Relaxed point defects in Mg2TeSe (R3m)

Each is one defect in a periodic cell, named by the atoms that it adds and removes. Nearby atoms may have rearranged, and its site needn't be the most stable one. Unless it was free, the lattice is the bulk crystal's, which may come from another functional.

One interstitial Cl atom (ClMg32Se16Te16), relaxed in r2SCAN+rVV10 with the lattice free:
65
Lattice="-8.7273 -5.0387 -7.2338 0 -10.0774 7.2338 -17.4546 -10.0774 7.2338" pbc="T T T"
Te -13.094 -10.055 -1.053
Te -8.691 -10.055 -1.053
Te -6.528 -6.307 -1.053
Mg -21.821 -15.091 0.014
Mg -17.42 -15.091 0.014
Mg -15.258 -11.347 0.014
Mg -10.893 -11.285 0.042
Mg -8.718 -7.542 0.045
Mg -12.947 -15.177 0.091
Mg -8.838 -15.177 0.091
Mg -2.165 -3.619 0.091
Cl -10.893 -16.363 0.914
Se -21.764 -15.116 2.571
Se -17.476 -15.116 2.571
Se -15.265 -11.286 2.571
Se -10.893 -11.327 2.614
Se -6.521 -11.286 2.571
Se -4.376 -7.572 2.571
Se -8.713 -7.544 2.616
Se -13.234 -15.012 2.715
Se -8.552 -15.012 2.715
Se -2.165 -3.951 2.715
Mg -10.893 -16.363 3.325
Mg -17.424 -12.592 3.274
Mg -19.62 -16.362 3.378
Mg -23.925 -16.345 3.384
Mg -15.316 -16.345 3.384
Mg -13.12 -12.542 3.384
Mg -8.666 -12.542 3.384
Mg -10.893 -8.81 3.355
Mg -6.528 -8.806 3.378
Mg -4.361 -5.087 3.384
Te -17.319 -12.653 6.018
Te -4.466 -12.653 6.018
Te -2.165 -8.668 6.018
Te -21.804 -20.141 6.147
Te -17.436 -20.141 6.147
Te -10.893 -8.808 6.147
Te -15.258 -16.385 6.181
Te -10.893 -16.363 6.154
Te -19.62 -16.279 6.182
Te -13.057 -12.572 6.181
Te -8.729 -12.572 6.181
Te -6.456 -8.847 6.182
Mg -23.983 -21.424 7.248
Mg -19.62 -21.402 7.231
Mg -21.782 -17.613 7.248
Mg -17.458 -17.613 7.248
Mg -13.068 -17.619 7.279
Mg -15.222 -13.864 7.276
Mg -10.893 -13.852 7.279
Mg -6.563 -13.864 7.276
Se -19.62 -21.402 9.794
Se -17.409 -17.65 9.805
Se -13.072 -17.622 9.849
Se -15.259 -13.843 9.848
Se -10.893 -13.847 9.849
Se -6.527 -13.843 9.848
Mg -21.816 -22.67 10.508
Mg -19.62 -18.866 10.508
Mg -15.257 -18.883 10.612
Mg -17.425 -15.164 10.617
Mg -13.079 -15.101 10.589
Mg -8.707 -15.101 10.589
Te -15.329 -18.925 13.416
